Relaxed point defects in Zr4SiC3 (P63/mmc)

Each is one defect in a periodic cell, named by the atoms that it adds and removes. Nearby atoms may have rearranged, and its site needn't be the most stable one. Unless it was free, the lattice is the bulk crystal's, which may come from another functional.

One interstitial O atom (C42OSi14Zr56), relaxed in LDA with the lattice free:
113
Lattice="-6.5863 -5.7086 0.0071 -8.2402 2.8627 0.0049 0.0176 0.0094 -23.9984" pbc="T T T"
C -11.527 -2.858 -23.96
C -8.235 -2.859 -23.969
C -4.942 -2.858 -23.969
C -9.881 -0.002 -23.97
C -6.591 -0.005 -23.97
C -3.291 -0.008 -23.97
C -8.237 2.849 -23.97
Zr -9.879 -3.81 -22.665
Zr -6.587 -3.814 -22.665
Zr -11.528 -0.951 -22.66
Zr -8.234 -0.956 -22.67
Zr -4.94 -0.958 -22.67
Zr -1.644 -0.962 -22.673
Zr -6.589 1.898 -22.669
C -8.23 -4.764 -21.246
C -13.176 -1.903 -21.242
C -9.88 -1.905 -21.244
C -6.585 -1.909 -21.249
C -3.29 -1.912 -21.249
C -4.938 0.948 -21.249
C -8.235 0.95 -21.247
Zr -11.528 -2.858 -20.058
Zr -8.232 -2.859 -20.061
Zr -4.936 -2.861 -20.064
Zr -9.881 -0.001 -20.06
Zr -6.587 -0.005 -20.065
Zr -3.29 -0.006 -20.066
Zr -8.236 2.855 -20.065
Si -9.879 -3.811 -17.988
Si -6.584 -3.804 -17.991
Si -11.523 -0.958 -17.988
Si -8.228 -0.952 -17.99
Si -4.944 -0.96 -17.993
Si -1.638 -0.954 -17.996
Si -6.592 1.894 -17.993
Zr -11.523 -2.855 -15.915
Zr -8.228 -2.856 -15.916
Zr -4.932 -2.859 -15.92
Zr -9.877 0.002 -15.918
Zr -6.583 -0.002 -15.918
Zr -3.288 -0.003 -15.923
Zr -8.232 2.857 -15.919
C -8.224 -4.761 -14.733
C -13.17 -1.9 -14.731
C -9.876 -1.902 -14.733
C -6.581 -1.905 -14.734
C -3.285 -1.908 -14.74
C -8.229 0.954 -14.735
C -4.934 0.951 -14.739
Zr -9.872 -3.805 -13.311
Zr -6.576 -3.809 -13.312
Zr -8.226 -0.951 -13.312
Zr -4.932 -0.954 -13.316
Zr -1.636 -0.955 -13.316
Zr -11.521 -0.948 -13.312
Zr -6.583 1.904 -13.313
C -11.519 -2.853 -12.014
C -8.224 -2.856 -12.01
C -4.93 -2.854 -12.016
C -9.873 0.003 -12.012
C -6.583 0.001 -12.012
C -3.282 -0.002 -12.02
C -8.228 2.856 -12.015
Zr -8.217 -4.758 -10.707
Zr -13.166 -1.898 -10.713
Zr -9.865 -1.901 -10.708
Zr -6.583 -1.896 -10.709
Zr -3.28 -1.904 -10.72
Zr -8.232 0.949 -10.704
Zr -4.929 0.948 -10.722
C -9.851 -3.813 -9.298
C -6.581 -3.806 -9.28
C -8.234 -0.953 -9.264
C -1.617 -0.954 -9.278
C -11.509 -0.946 -9.326
C -4.936 -0.929 -9.309
C -6.588 1.902 -9.297
Zr -11.497 -2.882 -8.158
Zr -4.924 -2.819 -8.157
Zr -8.205 -2.866 -8.064
Zr -9.895 -0.018 -8.078
Zr -6.6 0.019 -8.087
Zr -3.289 0.001 -8.108
Zr -8.227 2.86 -8.115
Si -12.187 -1.341 -6.138
Si -8.192 -4.865 -5.994
Si -9.889 -2.126 -5.987
Si -6.475 -1.81 -6.005
Si -3.336 -1.835 -5.995
Si -4.994 0.887 -6.009
Si -8.407 1.079 -6.001
O -13.21 -1.922 -4.939
Zr -8.258 -2.877 -3.902
Zr -4.952 -2.879 -3.85
Zr -14.799 -2.839 -3.867
Zr -9.935 -0.028 -3.928
Zr -6.615 -0.014 -3.896
Zr -3.31 -0.019 -3.88
Zr -11.559 -2.87 -3.839
C -9.872 -3.833 -2.684
C -6.611 -3.815 -2.683
C -11.544 -0.964 -2.658
C -8.264 -0.966 -2.727
C -1.68 -0.989 -2.712
C -4.969 -0.939 -2.685
C -6.611 1.877 -2.676
Zr -8.25 -4.779 -1.273
Zr -9.895 -1.914 -1.274
Zr -6.608 -1.913 -1.279
Zr -3.308 -1.922 -1.274
Zr -8.263 0.933 -1.286
Zr -4.957 0.936 -1.274
Zr -13.194 -1.913 -1.241
